Relaxed structures from a DFT study of an O vacancy near the interface of amorphous HfO2 on amorphous InGa3Zn2O8

They can include metastable forms and reference structures, such as a clean host or a free molecule. Learned potentials proposed many of the starting structures, and made any amorphous part.

A reaction's end (Ga30H2Hf40In10O159Zn20), relaxed in r2SCAN under constraints:
261
Lattice="11 0 0 0 11 0 0 0 25.96" pbc="T T T"
O 6.239 8.438 0.015
Ga 0.84 4.838 0.166
O 0.649 1.342 0.376
Ga 1.8 9.344 0.574
O 4.5 5.737 0.741
O 4.301 10.986 0.667
O 10.265 5.824 0.928
O 0.45 8.102 0.866
O 3.432 8.446 0.928
Zn 4.786 1.883 0.981
In 9.759 2.43 1.08
O 7.711 9.97 1.302
Zn 7.301 0.856 1.701
O 1.817 5.514 1.653
O 7.177 5.839 1.673
Zn 7.07 7.961 1.755
In 9.797 9.79 1.813
O 1.06 10.377 1.953
Ga 1.419 1.293 2.126
O 6.229 2.616 2.133
Zn 5.703 4.569 2.06
Ga 4.511 9.766 2.094
O 3.171 2.03 2.175
Ga 0.508 6.772 2.265
O 8.995 7.763 2.334
O 0.598 3.035 2.376
O 9.353 0.851 2.459
O 8.908 3.72 2.539
Ga 8.882 5.61 2.518
In 3.467 6.755 2.468
Zn 2.624 3.845 2.686
O 5.236 8.066 2.86
O 5.783 0.052 2.98
O 1.715 7.849 3.154
O 4.24 4.888 3.373
O 10.581 5.8 3.549
O 3.36 10.158 3.49
Zn 7.559 2.871 3.612
Zn 4.066 1.009 3.701
Ga 1.518 9.658 3.735
Ga 0.155 4.069 3.878
O 10.307 9.624 3.973
O 1.181 0.756 4.071
O 8.161 6.034 4.279
In 10.091 0.784 4.494
In 9.052 7.937 4.486
Ga 6.751 10.64 4.466
O 1.891 4.275 4.555
Ga 5.452 7.866 4.714
O 7.1 8.875 4.704
O 8.029 0.957 4.936
O 3.473 6.885 4.877
O 10.235 2.962 5.025
O 6.613 3.537 5.1
Ga 3.467 5.032 5.163
O 3.688 1.974 5.263
Ga 7.214 5.173 5.551
O 1.623 9.309 5.596
O 5.894 6.42 5.723
O 5.87 0.233 5.973
In 1.912 1.236 6.018
Ga 2.76 8.011 6.127
Zn 5.071 2.886 6.174
O 4.576 8.677 6.345
O 9.735 7.888 6.45
O 10.817 0.318 6.553
Zn 0.011 9.309 6.677
Ga 7.459 1.097 6.762
Ga 10.446 3.39 6.796
O 4.078 4.514 6.843
Ga 4.748 10.366 7.111
O 1.061 2.65 7.307
O 10.538 5.138 7.29
O 7.94 5.177 7.273
O 3.04 0.007 7.394
Zn 5.66 7.22 7.419
O 6.317 2.309 7.576
O 9.093 2.305 7.566
Ga 9.122 6.605 7.619
O 2.041 7.418 7.713
O 8.315 10.743 7.782
Ga 9.93 0.619 8.206
O 7.408 7.635 8.235
Zn 0.933 5.867 8.277
O 5.781 10.388 8.617
In 7.697 3.592 8.676
O 0.396 9.809 8.657
Ga 4.211 4.652 8.78
O 4.552 6.642 8.891
Ga 7.451 9.409 8.86
Ga 2.201 10.326 8.895
Zn 1.769 2.652 9.017
O 3.773 2.854 9.148
Zn 5.47 1.517 9.18
O 10.207 6.893 9.208
Ga 2.855 7.378 9.452
O 6.017 4.608 9.593
O 2.373 5.454 9.6
O 3.465 9.166 9.576
O 1.949 0.768 9.963
O 9.915 0.997 10.038
Ga 10.724 8.683 10.014
O 7.184 2.031 10.086
O 8.951 9.32 10.133
In 6.331 6.631 10.195
O 8.87 4.152 10.443
O 6.433 8.824 10.492
O 1.341 7.831 10.603
Ga 9.563 5.864 10.677
Ga 4.87 9.877 10.678
O 4.843 0.699 10.788
O 1.137 3.135 10.758
Ga 8.315 0.917 11.019
Zn 0.495 0.44 11.142
In 3.312 1.99 11.204
O 8.156 6.85 11.191
Ga 1.849 4.796 11.417
Zn 7.212 3.46 11.542
O 3.549 4.019 11.691
O 10.983 5.323 11.689
Ga 7.963 8.791 11.697
O 5.083 6.683 11.873
O 0.092 9.603 11.864
In 10.265 3.144 12.018
O 7.716 10.666 12.224
O 4.522 9.365 12.395
O 8.34 2.097 12.505
Ga 4.736 5.061 12.531
Ga 1.14 8.038 12.497
O 10.963 1.285 12.811
O 2.118 6.321 12.826
O 2.79 0.922 12.914
O 6.248 4.131 12.976
Zn 5.697 8.056 13.203
O 1.284 3.717 13.324
O 10.593 7.406 13.409
O 7.602 8.231 13.393
Zn 10.37 10.407 13.472
Zn 3.454 10.217 13.632
O 9.707 4.2 13.812
Hf 0.252 5.519 13.874
Hf 7.42 0.803 14.093
Hf 1.542 1.929 14.09
O 2.106 8.616 14.068
O 4.308 5.236 14.382
Zn 8.923 7.437 14.551
O 5.728 2.027 14.705
Hf 3.182 6.917 14.714
O 8.934 10.679 14.75
Hf 5.764 4.022 15.043
O 4.922 7.936 14.982
O 0.546 10.822 15.059
O 8.455 2.134 15.348
O 6.129 10.607 15.267
O 1.666 5.661 15.371
O 3.015 2.417 15.478
O 3.307 10.559 15.531
O 7.349 5.065 15.592
O 10.082 5.956 15.618
O 0.355 2.239 15.727
Hf 9.155 4.08 15.822
Hf 9.941 0.86 16.12
Hf 4.606 0.977 16.1
Hf 1.567 9.46 16.148
O 7.957 7.877 16.178
Hf 6.169 8.854 16.435
O 2.693 7.66 16.608
O 10.992 8.12 16.711
O 5.415 3.978 17.039
Hf 1.831 2.999 17.12
O 10.975 4.137 17.062
Hf 0.696 6.218 17.087
O 10.14 10.401 17.517
O 5.955 1.212 17.591
O 5.485 7.184 17.57
O 8.452 4.287 17.726
Hf 6.865 5.615 17.812
Hf 9.139 8.501 17.758
O 3.512 1.888 17.869
O 9.507 1.857 17.901
O 4.938 9.716 17.916
O 7.5 9.704 17.91
O 2.158 10.063 17.899
O 2.192 4.822 18.023
Hf 3.68 8.076 18.439
O 1.07 1.744 18.479
O 8.247 6.842 18.704
Hf 5.27 2.839 18.784
Hf 10.096 3.629 18.903
O 10.765 5.773 18.924
O 1.656 7.508 19.005
Hf 6.405 10.954 19.209
Hf 10.079 0.445 19.257
Hf 2.691 0.494 19.286
O 6.162 4.722 19.465
O 10.131 8.438 19.56
O 3.833 6.433 19.667
O 6.912 2.095 19.769
Hf 1.752 5.593 19.925
O 4.629 0.933 19.968
O 3.262 9.421 20.092
O 8.357 10.871 20.121
O 0.786 10.824 20.194
O 0.71 3.843 20.316
O 8.92 4.468 20.323
O 4.22 3.453 20.444
Hf 9.457 6.499 20.462
Hf 0.96 8.779 20.522
O 6.143 9.762 20.916
H 9.726 1.415 21.121
O 2.374 1.605 21.092
Hf 7.463 3.365 21.223
Hf 4.694 5.357 21.206
O 0.395 6.785 21.283
O 8.05 7.703 21.324
Hf 0.528 2.15 21.454
H 9.961 0.838 21.705
O 2.636 5.588 21.75
Hf 8.099 9.645 21.798
Hf 4.367 9.073 21.863
O 10.281 9.439 21.944
Hf 4.182 2.026 22.015
O 6.584 4.979 22.02
O 5.262 7.214 22.019
O 2.271 8.448 22.149
O 6.189 2.169 22.49
O 9.106 5.767 22.527
O 4.227 10.982 22.529
O 8.677 2.807 22.771
O 4.21 3.989 22.915
Hf 7.215 6.732 22.977
O 0.46 3.388 23.055
Hf 1.623 6.772 23.084
O 0.545 0.856 23.274
O 7.127 8.776 23.451
O 8.684 10.767 23.482
Hf 9.7 4.293 23.74
Hf 10.683 10.128 23.758
O 3.194 1.726 24.037
O 0.351 8.197 24.001
O 4.259 8.925 24.015
Hf 7.092 2.212 24.37
O 3.084 6.362 24.415
O 0.275 5.769 24.473
O 5.775 5.982 24.479
Hf 1.281 2.174 24.647
Hf 3.925 10.859 24.57
O 6.08 0.33 24.686
Hf 4.135 4.49 24.802
O 8.374 6.786 24.79
O 8.035 3.973 24.914
O 1.944 10.273 24.983
Hf 7.499 9.962 25.138
O 5.443 3.018 25.399
Hf 10.169 7.338 25.391
Hf 4.612 7.466 25.365
O 10.654 3.482 25.476
O 2.318 3.834 25.464
O 9.606 9.43 25.498
Zn 7.237 5.481 25.772
O 8.211 1.333 25.869

A reaction's end (Ga30H2Hf40In10O159Zn20), relaxed in r2SCAN under constraints:
261
Lattice="11 0 0 0 11 0 0 0 25.96" pbc="T T T"
O 6.279 8.429 0.011
Ga 0.861 4.831 0.179
O 0.653 1.323 0.346
Ga 1.824 9.324 0.581
O 4.516 5.739 0.745
O 4.31 10.982 0.663
O 10.285 5.814 0.934
O 0.502 8.062 0.859
O 3.462 8.445 0.934
Zn 4.792 1.882 0.982
In 9.749 2.433 1.071
O 7.723 9.965 1.319
Zn 7.307 0.855 1.713
O 1.838 5.504 1.667
O 7.187 5.848 1.692
Zn 7.089 7.964 1.764
In 9.809 9.793 1.819
O 1.064 10.37 1.942
Ga 1.419 1.291 2.102
O 6.239 2.616 2.137
Zn 5.718 4.567 2.07
Ga 4.525 9.77 2.097
O 3.172 2.025 2.165
Ga 0.527 6.764 2.277
O 9.022 7.76 2.337
O 0.598 3.029 2.357
O 9.362 0.857 2.454
O 8.915 3.721 2.545
Ga 8.894 5.611 2.53
In 3.483 6.755 2.475
Zn 2.638 3.837 2.685
O 5.25 8.072 2.862
O 5.789 0.057 2.978
O 1.728 7.855 3.159
O 4.25 4.883 3.375
O 3.367 10.164 3.484
Zn 7.569 2.873 3.623
O 10.595 5.793 3.553
Zn 4.066 1.015 3.7
Ga 1.525 9.669 3.73
Ga 0.161 4.057 3.867
O 10.313 9.634 3.972
O 1.189 0.765 4.056
O 8.178 6.038 4.295
In 10.1 0.793 4.489
O 1.896 4.255 4.548
In 9.062 7.945 4.488
Ga 6.761 10.656 4.467
Ga 5.469 7.882 4.713
O 7.114 8.892 4.702
O 8.038 0.976 4.929
O 3.473 6.878 4.874
O 10.235 2.965 5.022
O 6.619 3.547 5.104
Ga 3.465 5.027 5.157
O 3.695 1.988 5.257
Ga 7.217 5.183 5.563
O 1.625 9.323 5.586
O 5.904 6.438 5.724
O 5.876 0.26 5.964
In 1.91 1.269 6.007
Ga 2.756 8.018 6.105
Zn 5.077 2.894 6.18
O 4.571 8.695 6.321
O 10.823 0.339 6.541
O 9.735 7.908 6.453
Zn 0.016 9.327 6.668
Ga 7.479 1.12 6.761
Ga 10.432 3.405 6.794
O 4.084 4.527 6.834
Ga 4.738 10.387 7.084
O 1.054 2.675 7.3
O 7.931 5.186 7.29
O 10.523 5.156 7.276
O 3.033 0.031 7.382
Zn 5.643 7.24 7.414
O 6.327 2.32 7.581
O 9.094 2.318 7.582
Ga 9.108 6.622 7.615
O 2.017 7.446 7.689
O 8.328 10.764 7.783
Ga 9.953 0.623 8.214
O 7.398 7.652 8.223
Zn 0.91 5.895 8.264
O 0.374 9.858 8.649
O 5.785 10.395 8.579
In 7.686 3.605 8.709
Ga 4.2 4.675 8.766
Ga 7.439 9.426 8.841
O 4.531 6.672 8.883
Ga 2.19 10.366 8.89
Zn 1.743 2.688 9.015
O 3.757 2.875 9.115
Zn 5.51 1.484 9.159
O 10.184 6.917 9.202
Ga 2.829 7.408 9.423
O 5.991 4.631 9.569
O 2.349 5.485 9.575
O 3.448 9.192 9.556
O 1.951 0.804 9.966
Ga 10.7 8.725 10.006
O 9.937 1.019 10.053
O 7.178 2.05 10.117
O 8.922 9.361 10.129
In 6.329 6.641 10.169
O 8.823 4.172 10.49
O 6.401 8.83 10.476
O 1.322 7.873 10.574
O 4.842 0.688 10.749
Ga 9.539 5.882 10.673
Ga 4.842 9.871 10.683
O 1.114 3.183 10.751
Ga 8.32 0.908 10.994
In 3.366 2.048 11.136
Zn 0.527 0.501 11.187
O 8.144 6.885 11.181
Ga 1.836 4.859 11.399
Zn 7.247 3.446 11.648
O 3.529 4.073 11.653
O 10.966 5.366 11.671
Ga 7.924 8.815 11.686
O 0.081 9.645 11.831
O 5.166 6.637 11.897
In 10.312 3.127 12.04
O 7.643 10.689 12.193
O 4.463 9.346 12.392
O 8.423 2.058 12.504
Ga 4.784 5.017 12.533
Ga 1.133 8.084 12.473
O 2.083 6.376 12.78
O 2.927 1.054 12.897
O 0.112 1.314 12.913
O 6.089 3.858 13.06
Zn 5.677 8.054 13.195
O 1.266 3.808 13.313
O 10.578 7.468 13.397
O 7.579 8.263 13.387
Zn 10.361 10.437 13.447
Zn 3.41 10.273 13.599
O 9.64 4.234 13.752
Hf 0.183 5.56 13.839
O 2.11 8.651 14.041
Hf 7.426 0.829 14.067
Hf 1.775 2.1 14.103
O 4.238 5.265 14.322
Zn 8.963 7.58 14.532
Hf 3.141 6.929 14.662
O 8.874 10.687 14.715
O 5.741 1.873 14.884
O 4.908 7.901 14.97
O 0.326 10.528 15.116
Hf 5.361 3.828 15.173
O 6.171 10.469 15.233
O 8.548 2.135 15.305
O 1.606 5.717 15.306
O 3.195 2.847 15.447
O 3.086 10.781 15.444
O 7.072 4.917 15.615
O 9.999 5.943 15.586
Hf 8.932 4.14 15.72
O 0.682 1.942 15.788
Hf 9.981 0.826 16.081
O 8.004 7.846 16.18
Hf 1.544 9.409 16.155
Hf 4.752 0.61 16.252
Hf 6.185 8.737 16.391
O 2.691 7.647 16.585
O 10.963 8.064 16.779
O 10.962 4.034 16.934
Hf 0.61 6.134 17.027
Hf 1.911 2.97 17.142
O 5.295 3.994 17.184
O 4.779 9.793 17.529
O 10.005 10.383 17.522
O 5.482 7.192 17.624
O 6.081 1.181 17.678
O 8.436 4.284 17.692
O 3.552 1.772 17.828
Hf 6.805 5.547 17.838
Hf 9.105 8.47 17.81
O 9.567 1.841 17.866
O 2.11 10.03 17.925
O 2.144 4.825 17.985
O 7.391 9.594 18.017
Hf 3.651 8.078 18.409
O 1.121 1.73 18.558
O 8.215 6.789 18.725
Hf 5.285 2.772 18.84
Hf 10.116 3.606 18.831
O 10.758 5.745 18.889
O 1.681 7.532 19.055
Hf 10.173 0.461 19.231
Hf 6.557 0.005 19.319
Hf 2.731 0.455 19.296
O 6.2 4.66 19.531
O 3.832 6.38 19.626
O 10.11 8.396 19.597
O 6.977 2.079 19.834
Hf 1.765 5.608 19.9
O 4.691 0.913 19.969
O 3.443 9.42 20.032
O 0.817 10.785 20.23
O 8.478 10.877 20.165
O 0.739 3.849 20.29
O 8.95 4.412 20.294
O 4.21 3.429 20.455
Hf 9.447 6.444 20.452
Hf 0.912 8.751 20.55
O 6.23 9.792 20.977
O 2.417 1.57 21.086
Hf 4.691 5.345 21.201
H 9.724 1.318 21.347
Hf 7.487 3.392 21.257
O 0.386 6.749 21.29
O 8.087 7.688 21.344
Hf 0.576 2.18 21.4
O 2.644 5.578 21.735
Hf 8.184 9.625 21.841
Hf 4.42 9.073 21.852
H 9.891 0.979 22.045
Hf 4.19 2.024 22.049
O 5.287 7.211 21.996
O 10.332 9.424 21.988
O 6.567 4.975 22.053
O 2.307 8.431 22.1
O 6.184 2.168 22.506
O 9.084 5.707 22.492
O 4.239 10.974 22.532
O 8.628 2.828 22.849
O 4.204 3.991 22.925
O 0.4 3.368 23.049
Hf 7.233 6.721 22.977
Hf 1.652 6.763 23.076
O 0.606 0.833 23.256
O 7.197 8.762 23.481
O 8.753 10.758 23.517
Hf 9.685 4.309 23.79
Hf 10.763 10.118 23.806
O 3.202 1.717 24.045
O 0.396 8.178 24.012
O 4.289 8.916 24.011
Hf 7.093 2.215 24.384
O 3.11 6.367 24.411
O 0.302 5.755 24.47
O 5.797 5.984 24.487
Hf 1.276 2.183 24.625
Hf 3.937 10.847 24.567
O 6.091 0.318 24.678
Hf 4.145 4.496 24.813
O 8.435 6.699 24.765
O 8.057 3.939 25.013
O 1.95 10.236 24.976
Hf 7.532 9.982 25.155
O 5.442 3.018 25.407
Hf 10.203 7.322 25.399
Hf 4.642 7.47 25.371
O 10.677 3.481 25.492
O 2.33 3.833 25.459
O 9.643 9.406 25.527
Zn 7.243 5.479 25.792
O 8.212 1.29 25.869

A reaction's end (Ga30H2Hf40In10O159Zn20), relaxed in r2SCAN:
261
Lattice="11 0 0 0 11 0 0 0 25.96" pbc="T T T"
O 6.26 8.414 0.005
Ga 0.829 4.825 0.187
O 0.64 1.343 0.433
Ga 1.795 9.344 0.579
O 4.484 5.752 0.744
O 4.238 10.973 0.692
O 10.267 5.823 0.924
O 0.453 8.093 0.875
O 3.425 8.441 0.916
Zn 4.732 1.841 1.105
In 9.769 2.411 1.105
O 7.719 9.948 1.302
O 7.196 5.779 1.577
Zn 7.304 0.827 1.746
O 1.802 5.512 1.675
Zn 7.069 7.92 1.738
In 9.795 9.768 1.827
Zn 5.689 4.567 2.029
O 1.059 10.362 1.969
Ga 4.498 9.749 2.106
Ga 1.399 1.287 2.173
O 6.216 2.61 2.162
O 3.142 2.014 2.254
Ga 0.492 6.765 2.278
O 8.976 7.737 2.333
O 0.587 3.045 2.406
O 9.347 0.83 2.474
O 8.893 3.708 2.538
Ga 8.867 5.596 2.502
In 3.452 6.751 2.46
Zn 2.605 3.847 2.704
O 5.241 8.051 2.842
O 5.77 0.037 2.986
O 1.702 7.838 3.166
O 4.236 4.887 3.368
O 3.358 10.125 3.517
Zn 7.54 2.883 3.625
O 10.549 5.803 3.559
Ga 1.502 9.644 3.741
Zn 4.043 0.968 3.768
Ga 0.142 4.08 3.903
O 10.287 9.605 3.976
O 1.161 0.749 4.084
O 8.101 6.022 4.245
In 10.072 0.775 4.505
In 9.026 7.914 4.481
Ga 6.739 10.637 4.483
O 1.877 4.303 4.57
Ga 5.435 7.863 4.705
O 7.082 8.873 4.71
O 8.015 0.957 4.941
O 3.48 6.902 4.862
O 10.212 2.965 5.032
O 6.603 3.527 5.126
Ga 3.466 5.048 5.155
O 3.66 1.986 5.288
Ga 7.192 5.172 5.56
O 1.599 9.317 5.594
O 5.884 6.43 5.732
O 5.849 0.258 5.97
In 1.877 1.258 6.032
Ga 2.749 8.027 6.108
Zn 5.049 2.893 6.197
O 4.558 8.696 6.333
O 9.708 7.893 6.443
O 10.798 0.329 6.547
Zn 10.986 9.313 6.669
Ga 7.459 1.121 6.767
Ga 10.401 3.402 6.804
O 4.069 4.538 6.832
Ga 4.718 10.386 7.101
O 1.019 2.667 7.313
O 7.92 5.18 7.28
O 10.504 5.154 7.276
O 3.01 0.025 7.388
Zn 5.631 7.248 7.414
O 6.305 2.317 7.591
O 9.068 2.31 7.587
Ga 9.091 6.617 7.62
O 2.003 7.447 7.682
O 8.308 10.761 7.787
Ga 9.935 0.615 8.223
O 7.387 7.649 8.229
Zn 0.893 5.902 8.25
O 0.352 9.857 8.646
O 5.768 10.392 8.593
In 7.669 3.607 8.713
Ga 4.187 4.687 8.762
Ga 7.429 9.425 8.849
O 4.519 6.681 8.884
Ga 2.165 10.369 8.897
Zn 1.724 2.692 9.019
O 3.737 2.889 9.109
Zn 5.498 1.496 9.172
O 10.173 6.921 9.2
Ga 2.817 7.417 9.415
O 3.436 9.198 9.541
O 5.977 4.639 9.557
O 2.333 5.497 9.558
O 1.93 0.811 9.966
Ga 10.686 8.727 10.01
O 9.931 1.022 10.058
O 7.17 2.054 10.124
O 8.912 9.367 10.131
In 6.33 6.645 10.161
O 8.813 4.18 10.484
O 6.398 8.834 10.478
O 1.316 7.889 10.57
O 4.815 0.698 10.747
Ga 9.532 5.885 10.676
Ga 4.838 9.881 10.655
O 1.112 3.193 10.758
Ga 8.316 0.916 10.999
In 3.348 2.076 11.13
Zn 0.521 0.503 11.203
O 8.142 6.893 11.184
Ga 1.828 4.889 11.37
O 3.507 4.101 11.644
Zn 7.261 3.46 11.66
O 10.973 5.377 11.656
Ga 7.918 8.824 11.693
O 0.062 9.653 11.835
O 5.173 6.634 11.886
In 10.328 3.124 12.054
O 7.641 10.698 12.201
O 4.45 9.343 12.36
O 8.432 2.066 12.506
Ga 4.785 5.015 12.52
Ga 1.128 8.105 12.47
O 2.072 6.389 12.768
O 2.918 1.094 12.883
O 0.103 1.302 12.936
O 6.053 3.816 13.045
Zn 5.669 8.058 13.171
O 1.21 3.775 13.353
O 10.58 7.482 13.385
O 7.571 8.27 13.393
Zn 10.33 10.444 13.46
Zn 3.434 10.314 13.555
O 9.577 4.299 13.686
Hf 0.179 5.567 13.825
O 2.117 8.68 14.03
Hf 7.415 0.856 14.073
Hf 1.768 2.073 14.148
O 4.223 5.279 14.295
Zn 8.98 7.603 14.528
Hf 3.133 6.938 14.639
O 8.843 10.703 14.74
O 5.723 1.874 14.913
O 4.9 7.915 14.944
O 0.283 10.52 15.135
Hf 5.296 3.818 15.173
O 6.161 10.481 15.201
O 8.552 2.164 15.301
O 1.603 5.731 15.281
O 3.054 10.895 15.36
O 3.154 2.918 15.47
Hf 8.856 4.193 15.627
O 7.008 4.947 15.555
O 10.002 5.957 15.566
O 0.693 1.901 15.855
Hf 9.961 0.826 16.116
Hf 1.575 9.437 16.117
O 8.03 7.872 16.177
Hf 4.743 0.576 16.278
Hf 6.203 8.744 16.338
O 2.663 7.639 16.566
O 10.97 8.11 16.771
O 10.99 4.063 16.905
Hf 0.633 6.19 17.004
Hf 1.897 2.987 17.177
O 5.284 3.988 17.17
O 4.798 9.79 17.433
O 8.413 4.342 17.606
O 5.466 7.214 17.576
O 10 10.413 17.602
O 6.054 1.202 17.719
Hf 6.767 5.597 17.819
Hf 9.105 8.517 17.815
O 2.278 10.082 17.818
O 3.521 1.781 17.853
O 9.577 1.88 17.863
O 2.145 4.843 17.996
O 7.376 9.629 18.011
Hf 3.655 8.111 18.388
O 1.078 1.768 18.675
Hf 10.05 3.724 18.733
O 8.158 6.83 18.709
O 10.729 5.802 18.83
Hf 5.272 2.811 18.854
O 1.678 7.561 19.052
Hf 6.602 0.042 19.337
Hf 2.723 0.45 19.322
Hf 10.259 0.564 19.29
O 6.095 4.735 19.481
O 3.834 6.421 19.616
O 10.058 8.358 19.615
O 6.979 2.155 19.868
Hf 1.768 5.637 19.895
O 0.942 10.548 19.948
O 4.679 0.972 20.041
O 3.6 9.439 19.988
H 9.955 2.312 20.116
O 8.834 4.51 20.161
O 8.492 10.924 20.159
O 0.642 3.94 20.294
O 4.147 3.441 20.444
Hf 9.404 6.463 20.424
Hf 0.842 8.7 20.576
O 6.258 9.83 20.981
H 10.462 0.814 21.193
O 2.304 1.577 21.201
Hf 4.722 5.347 21.15
Hf 7.614 3.369 21.32
O 0.373 6.693 21.302
O 8.082 7.709 21.359
Hf 0.452 2.366 21.544
O 2.673 5.587 21.721
Hf 4.45 9.066 21.833
Hf 8.191 9.662 21.828
Hf 4.158 2 22.001
O 6.604 4.966 21.998
O 5.304 7.203 21.99
O 10.338 9.444 21.979
O 2.332 8.421 22.055
O 9.301 2.878 22.357
O 9.096 5.707 22.473
O 4.269 10.97 22.548
O 6.341 2.192 22.603
O 4.242 3.938 22.926
Hf 7.237 6.707 22.962
Hf 1.662 6.77 23.049
O 0.733 3.506 23.177
O 0.447 0.964 23.347
O 7.166 8.762 23.468
O 8.717 10.761 23.52
Hf 9.83 4.297 23.69
Hf 10.721 10.17 23.791
O 0.408 8.208 23.997
O 4.244 8.89 24.012
O 3.228 1.694 24.079
O 3.102 6.339 24.401
O 0.31 5.779 24.474
O 5.79 5.953 24.484
Hf 6.875 2.183 24.562
O 8.02 3.891 24.612
Hf 3.911 10.812 24.579
Hf 1.333 2.156 24.704
O 6.041 0.266 24.755
Hf 4.092 4.508 24.79
O 8.426 6.734 24.761
O 1.896 10.292 24.98
Hf 7.525 9.931 25.141
Hf 10.206 7.34 25.372
Hf 4.638 7.447 25.369
O 5.352 3.033 25.541
O 10.633 3.478 25.492
O 2.333 3.828 25.547
O 9.632 9.421 25.508
Zn 7.315 5.381 25.683
O 8.168 1.367 25.931
